Relaxed surfaces of TbNiCd (Cmcm)

Miller indices refer to the conventional cell with roughly a = 3.7 Å, b = 17.1 Å, c = 3.9 Å. A slab's termination, or an adsorbate's site, needn't be the most stable one. Unless it was free, the lattice is the bulk crystal's, which may come from another functional.

A (010) slab (2 Cd, 2 Ni and 2 Tb atoms), relaxed in RPBE:
6
Lattice="3.7781 0 0 0 3.9614 0 0 0 22.4775" pbc="T T F"
Cd 0 0.99 7.698
Tb 1.889 2.971 9.685
Ni 0 0.99 10.54
Ni 0 2.971 11.937
Tb 1.889 0.99 12.793
Cd 0 2.971 14.78

A (010) slab with H added as an adsorbate (4 Cd, 1 H, 4 Ni and 4 Tb atoms), relaxed in RPBE with the first 6 atoms held:
13
Lattice="3.7781 3.9614 0 -3.7781 3.9614 0 0 0 22.4775" pbc="T T F"
Cd 0 0.99 6.448
Cd 0 4.952 6.448
Tb -1.889 2.971 8.435
Tb 1.889 2.971 8.435
Ni 0 0.99 9.29
Ni 0 4.952 9.29
Ni -0.015 3.019 10.644
Ni 0.015 6.885 10.644
Tb 1.995 4.932 11.628
Tb -1.995 4.972 11.628
H 0 0.99 13.261
Cd -0.067 3.152 13.497
Cd 0.067 6.751 13.497

A (010) slab with H added as an adsorbate (4 Cd, 1 H, 4 Ni and 4 Tb atoms), relaxed in RPBE with the first 6 atoms held:
13
Lattice="3.7781 3.9614 0 -3.7781 3.9614 0 0 0 22.4775" pbc="T T F"
Cd 0 0.99 6.448
Cd 0 4.952 6.448
Tb -1.889 2.971 8.435
Tb 1.889 2.971 8.435
Ni 0 0.99 9.29
Ni 0 4.952 9.29
Ni 0.145 2.959 10.639
Ni -0.145 6.945 10.639
Tb -1.877 4.77 11.63
Tb 1.877 5.134 11.63
H -1.889 2.971 13.115
Cd 0.266 2.881 13.524
Cd -0.266 7.023 13.524

A (010) slab with H added as an adsorbate (4 Cd, 1 H, 4 Ni and 4 Tb atoms), relaxed in RPBE with the first 6 atoms held:
13
Lattice="3.7781 3.9614 0 -3.7781 3.9614 0 0 0 22.4775" pbc="T T F"
Cd 0 0.99 6.448
Cd 0 4.952 6.448
Tb -1.889 2.971 8.435
Tb 1.889 2.971 8.435
Ni 0 0.99 9.29
Ni 0 4.952 9.29
Ni 0 2.971 10.706
Ni 0 6.933 10.706
Tb 1.889 4.952 11.496
Tb -1.889 4.952 11.641
Cd 0 2.971 13.535
Cd 0 6.933 13.535
H -1.889 4.952 13.829

A (010) slab with CH3 added as an adsorbate (1 C, 4 Cd, 3 H, 4 Ni and 4 Tb atoms), relaxed in RPBE with the first 6 atoms held:
16
Lattice="3.7781 3.9614 0 -3.7781 3.9614 0 0 0 22.4775" pbc="T T F"
Cd 0 0.99 6.448
Cd 0 4.952 6.448
Tb -1.889 2.971 8.435
Tb 1.889 2.971 8.435
Ni 0 0.99 9.29
Ni 0 4.952 9.29
Ni 0 2.97 10.662
Ni 0 6.932 10.888
Tb -1.888 4.953 11.516
Tb 1.888 4.953 11.516
Cd 0 2.973 13.511
Cd 0 6.936 13.691
C 0 6.995 15.906
H -2.883 3.561 16.261
H 2.883 3.561 16.261
H 0 5.97 16.299

A (010) slab with CH3 added as an adsorbate (1 C, 4 Cd, 3 H, 4 Ni and 4 Tb atoms), relaxed in RPBE with the first 6 atoms held:
16
Lattice="3.7781 3.9614 0 -3.7781 3.9614 0 0 0 22.4775" pbc="T T F"
Cd 0 0.99 6.448
Cd 0 4.952 6.448
Tb -1.889 2.971 8.435
Tb 1.889 2.971 8.435
Ni 0 0.99 9.29
Ni 0 4.952 9.29
Ni -0.163 2.971 10.736
Ni 0.163 6.932 10.736
Tb 1.889 4.793 11.541
Tb -1.889 5.106 11.524
Cd -0.25 2.964 13.518
Cd 0.25 6.926 13.518
C -1.889 2.715 15.453
H 1.889 5.61 15.709
H -2.76 3.198 15.931
H -1.019 3.198 15.931
